Relaxed structures: amorphous Ge34As11Ga7S48

A learned potential made each cell by melting and quenching, and set its density. DFT then relaxed only the atoms.

A cell of the glass (As9Ga5Ge27S38), relaxed in r2SCAN-D3:
79
Lattice="12.4788 0 0 0 12.4788 0 0 0 12.4788" pbc="T T T"
S 1.851 11.176 0.042
As 3.974 2.268 0.107
S 11.551 0.615 0.209
Ge 5.236 10.755 0.177
Ge 1.471 0.971 0.307
Ge 10.415 4.166 0.4
Ge 10.02 6.6 0.629
S 0.11 3.802 0.654
S 7.371 10.158 0.651
As 5.742 0.748 0.776
Ga 0.958 5.875 0.943
Ga 6.789 8.068 1.094
S 11.949 7.57 1.202
As 8.851 2.755 1.64
Ge 4.435 5.694 1.948
S 8.379 6.818 2.104
Ge 2.112 9.954 2.209
Ga 10.578 1.141 2.326
S 4.319 10.754 2.586
S 5.153 7.752 2.725
S 2.324 5.783 2.828
S 9.497 11.666 2.78
Ge 1.286 0.96 2.857
Ga 4.926 0.371 3.046
S 0.921 11.386 3.554
S 3.238 1.8 3.651
S 12.117 2.111 3.709
S 5.385 4.433 3.663
Ge 10.73 6.932 4.547
S 6.544 0.635 4.64
Ge 3.177 4.195 4.632
Ge 6.123 6.523 4.696
Ge 8.61 11.812 4.753
S 11.251 9.204 5.362
S 0.404 6.103 5.593
S 7.974 9.92 5.608
Ge 0.991 8.412 5.832
S 4.327 9.96 5.774
S 4.078 6.641 5.911
S 9.603 0.837 6.032
S 9.512 6.131 6.423
As 3.251 11.751 6.542
Ge 5.417 0.547 6.678
S 5.386 2.837 6.657
Ge 9.649 9.28 7.137
Ga 11.484 5.665 7.338
Ge 4.588 8.32 7.305
S 0.167 12.232 7.434
Ge 10.392 11.836 7.563
S 2.195 3.181 7.684
S 11.584 3.238 7.7
Ge 6.881 5.852 7.832
S 6.627 8.174 8.115
S 6.713 12.017 8.168
As 0.589 8.659 8.413
Ge 4.211 3.444 8.454
S 7.874 2.865 8.662
As 3.113 11.224 8.99
Ge 10.012 2.544 9.129
S 4.811 5.443 9.11
As 2.991 8.785 9.146
S 12.345 6.686 9.175
Ge 0.846 3.785 9.509
Ge 0.647 11.926 9.607
S 10.127 0.409 9.667
Ge 5.406 11.857 10.018
Ge 8.384 5.747 10.138
As 4.783 1.877 10.314
S 1.414 1.499 10.432
S 10.378 4.276 10.569
Ge 7.089 2.634 10.776
S 9.282 7.514 11.202
S 2.328 6.173 11.607
S 5.549 7.443 11.629
S 7.248 4.635 11.82
Ge 4.647 5.196 11.846
Ge 3.359 8.317 11.86
Ge 12.044 10.877 11.852
As 8.097 1.088 12.443

A cell of the glass (As8Ga6Ge27S38), relaxed in r2SCAN-D3:
79
Lattice="12.4748 0 0 0 12.4748 0 0 0 12.4748" pbc="T T T"
Ge 3.418 0.956 0.117
S 5.423 3.899 0.076
Ge 0.432 1.061 0.19
As 8.862 5.696 0.158
Ga 9.714 1.732 0.404
S 4.512 9.516 0.399
Ge 2.682 10.998 0.431
S 11.625 3.092 0.456
S 1.301 7.779 0.735
S 11.059 12.335 1.013
Ge 3.552 7.633 1.333
S 10.686 9.027 1.53
S 7.919 1.959 1.731
As 3.107 2.727 1.94
Ge 6.366 10.201 1.994
S 1.653 10.862 2.522
Ge 8.359 5.426 2.576
Ga 0.224 8.986 2.559
Ga 12.158 3.013 2.738
S 6.084 5.795 3.031
S 1.534 1.685 3.132
S 4.893 2.297 3.204
S 5.12 11.389 3.447
Ge 8.649 3.15 3.487
S 0.229 5.071 3.469
As 9.131 7.496 3.55
S 3.542 7.793 3.551
Ge 6.733 7.982 3.616
Ga 3.387 10.061 3.902
As 10.532 1.851 4.107
Ge 4.686 4.154 4.552
S 0.02 8.264 4.648
S 12.286 11.921 5.157
Ge 7.023 3.478 5.362
As 0.931 4.133 5.402
Ge 10.052 6.369 5.561
Ga 0.501 9.992 6.03
As 11.239 2.963 6.118
S 2.87 10.076 6.164
S 7.87 5.39 6.346
S 4.875 0.736 6.449
S 6.742 8.714 6.426
S 0.582 5.967 6.718
Ge 7.238 11.174 6.684
Ge 11.744 0.614 7.043
Ge 8.995 8.253 6.974
S 7.593 2.174 7.239
S 4.357 6.365 7.205
S 9.533 10.495 7.185
S 1.647 1.267 7.422
Ga 3.213 12.017 7.358
Ge 8.945 4.169 8.117
Ge 5.368 2.139 8.168
S 12.363 9.723 8.241
Ge 5.198 8.163 8.413
Ge 1.195 5.176 8.685
Ge 3.77 4.912 8.796
S 9.221 7.257 9.01
S 6.998 11.131 9.136
S 12.333 3.501 9.348
As 1.466 8.593 9.365
Ge 9.377 11.774 9.355
S 3.587 11.371 9.499
Ge 1.23 1.757 9.558
S 6.931 4.687 9.562
Ge 7.104 7.008 9.711
Ge 5.412 0.17 9.839
S 0.316 6.752 10.009
S 12.4 0.289 10.511
S 3.902 6.513 10.493
S 2.996 2.343 10.758
S 8.625 2.086 10.891
S 9.462 10.111 10.996
Ge 7.526 3.902 11.647
Ge 1.046 9.604 11.661
S 5.601 0.405 12.066
As 7.17 7.395 12.195
Ge 11.19 10.323 12.309
Ge 5.065 6.098 12.391

A cell of the glass (As9Ga5Ge27S38), relaxed in r2SCAN-D3:
79
Lattice="12.4788 0 0 0 12.4788 0 0 0 12.4788" pbc="T T T"
S 11.611 1.852 0.033
Ge 6.143 0.221 0.276
S 6.765 6.818 0.462
Ge 1.142 2.979 0.616
Ge 8.716 3.585 0.688
Ga 8.238 10.251 0.776
S 5.841 10.373 0.927
Ge 12.099 5.047 0.983
Ge 7.577 5.364 2.041
Ge 8.985 1.334 2.058
Ge 2.24 10.416 2.113
S 2.505 0.244 2.193
S 6.519 1.444 2.358
S 2.821 4.45 2.574
S 9.153 10.525 2.852
S 9.432 6.747 3.006
Ge 5.66 10.313 3.233
Ge 11.733 6.054 3.291
As 0.172 9.902 3.419
S 6.464 8.282 3.727
S 3.57 9.668 3.742
S 6.368 4.85 3.906
S 9.256 3.073 3.965
Ge 8.622 8.717 3.991
Ga 6.011 0.107 4.145
Ge 4.027 5.892 4.095
As 0.99 7.695 4.176
Ge 2.376 0.778 4.377
Ge 2.107 3.383 4.389
As 10.974 2.321 5.09
As 12.365 4.396 5.101
Ge 0.855 11.393 5.31
S 4.306 0.656 5.505
S 7.875 0.118 5.613
Ge 8.038 5.108 5.681
S 3.53 4.331 5.793
S 11.263 11.754 6.063
S 0.255 7.766 6.345
As 9.164 9.041 6.357
As 7.189 10.513 6.466
S 4.058 8.06 6.7
Ge 7.544 7.231 7.133
S 10.039 2.699 7.197
Ge 1.075 5.425 7.249
Ga 7.841 1.744 7.291
S 6.716 3.78 7.255
S 1.75 10.901 7.444
Ga 2.082 8.588 7.576
S 0.983 2.582 7.877
Ga 11.965 11.009 8.092
Ge 5.508 7.965 8.413
S 11.773 5.735 8.919
S 4.437 2.398 9.026
S 8.644 6.35 8.97
Ge 7.606 10.602 8.974
S 11.221 9.155 9.052
S 7.338 0.511 9.177
Ge 11.436 2.859 9.171
S 11.294 0.323 9.42
Ge 7.027 4.904 9.399
Ge 2.337 2.469 9.627
As 4.818 5.916 9.637
S 5.458 9.862 9.646
S 2.157 7.996 9.829
Ge 5.049 0.355 9.94
Ge 0.828 6.281 10.393
Ge 9.834 10.289 10.537
S 2.15 0.56 10.861
S 1.935 4.229 11.032
As 7.173 3.2 11.239
Ge 12.433 0.226 11.316
Ge 2.207 10.313 11.95
S 9.125 8.679 11.965
As 4.827 5.942 12.184
S 5.279 3.732 12.318
S 10.157 5.075 12.33
S 12.439 10.739 12.306
S 8.375 12.339 12.292
S 0.411 6.941 12.473

A cell of the glass (As8Ga6Ge27S38), relaxed in r2SCAN-D3:
79
Lattice="12.4748 0 0 0 12.4748 0 0 0 12.4748" pbc="T T T"
Ge 9.037 0.193 0.119
S 12.319 12.024 0.194
As 10.837 7.092 0.411
S 3.637 0.144 0.5
Ge 2.522 2.272 0.793
Ge 0.779 7.252 0.93
S 10.508 9.146 1.277
S 6.419 10.561 1.449
Ge 5.893 0.397 1.51
S 3.778 3.884 1.838
Ga 11.837 0.812 1.94
S 3.716 8.47 2.038
Ge 8.814 2.723 2.11
Ge 1.625 9.456 2.095
Ge 2.57 11.809 2.321
S 11.104 2.852 2.374
S 1.545 1.285 2.849
S 8.767 5.034 2.84
S 0.708 5.81 2.782
Ge 5.173 9.869 3.102
Ge 9 10.949 3.538
S 11.261 11.751 3.608
Ge 2.373 4.145 3.656
Ge 6.606 5.35 3.786
S 4.079 11.591 3.984
S 0.851 9.16 4.248
Ge 8.369 1.991 4.548
Ga 1.343 7.007 4.639
S 5.775 8.486 4.697
S 6.345 3.135 4.834
Ge 9.888 5.506 4.906
S 9.642 9.067 4.949
S 3.384 6.132 4.954
As 11.935 2.741 5.466
Ge 11.578 0.291 5.619
As 8.058 12.236 5.556
Ga 7.696 8.381 5.846
S 1.303 12.229 5.866
S 9.772 3.298 5.967
S 7.725 6.018 5.961
S 0.247 7.06 6.658
Ge 0.842 9.61 6.725
S 3.813 2.037 6.839
Ge 5.847 4.374 6.857
S 3.167 9.322 7.047
As 9.836 12.236 7.213
Ge 3.854 6.867 7.264
Ge 10.209 9.665 7.403
Ge 1.914 1.142 7.525
S 0.178 2.541 7.741
S 7.831 9.113 8.016
As 1.57 5.992 8.194
S 7.039 2.916 8.319
S 5.782 11.864 8.361
Ga 5.038 1.531 8.715
Ga 3.788 10.733 8.741
S 10.07 6.431 9.099
S 2.356 12.402 9.344
S 6.083 6.187 9.544
Ga 8.079 7.4 9.643
As 1.315 7.821 9.891
Ge 10.01 3.642 10.034
S 2.686 3.743 9.982
S 10.807 9.838 10.242
Ge 6.516 4.11 10.273
Ge 11.989 0.271 10.448
Ge 11.377 7.624 10.513
Ge 6.687 10.925 10.451
S 9.794 1.045 10.576
As 4.477 2.669 10.845
S 4.463 9.925 10.803
Ge 0.866 2.665 11.041
S 11.879 4.336 11.374
S 8.268 4.138 11.606
As 2.385 6.569 11.715
S 6.781 0.548 11.792
S 7.993 8.172 11.755
Ge 9.334 10.037 12.005
Ge 4.637 7.909 12.117

A cell of the glass (As9Ga5Ge27S38), relaxed in r2SCAN-D3:
79
Lattice="12.4788 0 0 0 12.4788 0 0 0 12.4788" pbc="T T T"
S 8.033 6.275 0.088
Ge 10.176 8.844 0.149
S 5.032 10.542 0.209
S 11.144 11.051 0.327
S 11.854 2.058 0.613
Ge 7.863 2.375 0.621
Ge 7.391 10.948 0.786
S 11.29 5.605 0.943
Ge 4.69 8.274 0.934
S 1.335 8.355 0.944
As 1.898 12.143 1.494
Ge 0.334 10.28 1.658
S 5.167 1.017 1.941
Ge 4.227 11.492 2.166
Ge 0.971 2.056 2.317
S 6.829 4.589 2.61
S 3.633 4.157 2.818
Ge 6.483 8.417 2.882
S 8.436 0.521 3.244
As 8.826 9.091 3.335
As 8.93 4.447 3.469
S 12.066 9.803 3.627
Ga 4.441 2.236 3.704
S 11.7 1.131 3.802
Ge 6.314 6.23 4.106
As 4.807 9.913 4.059
S 2.664 7.263 4.189
Ge 3.988 5.51 4.521
Ge 8.351 2.314 4.599
Ge 8.393 11.167 4.578
S 2.757 1.081 4.682
S 12.25 4.455 4.802
Ge 12.157 11.573 5.24
S 6.149 2.585 5.338
As 8.23 5.633 5.54
Ge 9.311 7.853 5.488
As 6.097 11.391 5.478
Ge 11.634 2.487 5.58
S 11.483 7.845 6.145
S 9.952 11.343 6.117
Ga 2.844 7.913 6.315
S 9.577 2.318 6.479
S 2.244 10.066 6.543
Ge 2.444 2.157 6.614
Ga 12.172 5.785 6.637
Ge 3.265 4.54 6.671
Ge 6.393 9.724 7.246
S 0.358 1.822 7.34
S 5.02 7.837 7.344
Ga 5.489 2.348 7.626
S 1.892 6.164 7.556
As 8.719 9.007 7.616
S 3.723 1 7.991
S 4.922 4.478 8.14
S 11.371 4.758 8.491
Ge 1.304 10.052 8.497
As 8.151 6.817 8.674
S 7.17 1.627 8.947
S 12.038 11.053 8.879
S 5.708 10.637 9.184
Ga 4.458 8.81 9.435
Ge 10.344 6.295 9.644
Ge 7.416 3.783 10.01
S 2.313 8.909 10.043
S 11.613 7.968 10.601
Ge 5.69 1 10.86
Ge 7.484 7.609 10.872
S 5.265 7.414 11.14
Ge 0.661 3.289 11.204
Ge 11.918 0.368 11.291
S 9.421 3.085 11.28
S 8.35 9.669 11.301
As 2.021 12.467 11.531
S 1.878 5.387 11.623
S 2.634 2.144 11.677
S 5.99 3.199 11.819
Ge 9.852 5.223 11.768
S 7.837 0.305 11.886
Ge 0.322 6.759 12.215

A cell of the glass (As10Ga6Ge27S39), relaxed in r2SCAN-D3:
82
Lattice="12.63 0 0 0 12.63 0 0 0 12.63" pbc="T T T"
S 0.823 10.267 0.436
Ge 3.544 2.378 0.702
S 4.18 12.091 0.824
S 10.278 12.239 0.941
As 12.4 6.622 1.13
S 12.067 2.51 1.242
S 9.72 8.866 1.311
Ge 5.554 10.356 1.269
Ge 0.62 4.351 1.403
S 4.264 8.595 1.454
Ge 1.617 12.259 1.459
Ga 9.922 3.161 1.701
S 9.143 5.202 2.168
S 5.272 5.292 2.28
Ga 9.239 10.886 2.391
As 1.551 7.254 2.619
S 5.918 1.834 3.064
Ge 10.79 6.448 3.094
Ga 5.199 7.414 3.154
As 6.887 10.912 3.226
S 9.554 1.688 3.446
Ge 1.521 4.946 3.619
S 2.272 1.771 3.762
Ge 12.524 11.058 3.843
Ge 5.202 3.834 3.932
S 3.424 10.751 3.907
As 7.181 8.628 3.97
Ge 7.665 2.147 4.416
S 11.991 4.61 4.436
As 0.459 8.648 4.497
S 10.28 10.752 4.477
S 3.8 7.136 4.968
As 2.981 3.472 5.067
Ga 2.719 12.588 5.08
Ge 2.737 9.068 5.212
S 7.061 4.106 5.255
Ge 9.79 8.584 5.519
Ge 6.003 11.765 5.631
S 0.606 12.112 5.941
S 7.871 0.545 6.158
Ge 6.459 9.335 6.23
S 4.493 0.604 6.295
Ge 11.76 5.812 6.486
As 12.106 8.327 6.735
S 1.087 5.033 7.318
As 8.6 9.943 7.28
S 3 9.659 7.363
Ge 4.877 7.82 7.632
Ge 0.703 10.413 7.616
S 7.853 6.109 8.109
Ga 7.708 1.683 8.29
S 5.902 3.006 8.274
Ge 10.006 5.08 8.344
S 9.726 2.754 8.493
Ge 8.035 8.279 8.871
As 1.63 6.423 9.022
S 2.498 2.604 9.221
S 5.937 8.92 9.48
S 0.542 11.374 9.616
S 4.656 12.477 9.669
Ge 4.573 2.056 9.777
S 4.671 5.575 9.891
S 12.359 7.217 9.879
S 8.053 0.29 10.077
Ge 6.831 4.917 10.279
Ge 1.726 4.355 10.398
S 9.476 8.426 10.514
S 12.199 3.738 10.571
Ge 10.176 1.485 10.675
As 10.923 5.607 10.67
Ge 1.809 9.802 10.913
Ge 4.824 7.518 11.225
Ge 3.26 11.857 11.312
S 5.377 2.661 11.783
S 1.925 0.968 12.036
S 8.872 2.835 12.2
S 6.895 10.419 12.166
Ge 7.314 1.018 12.312
S 6.786 6.668 12.265
Ga 8.104 8.49 12.33
Ge 11.022 10.418 12.329
S 2.463 4.456 12.567
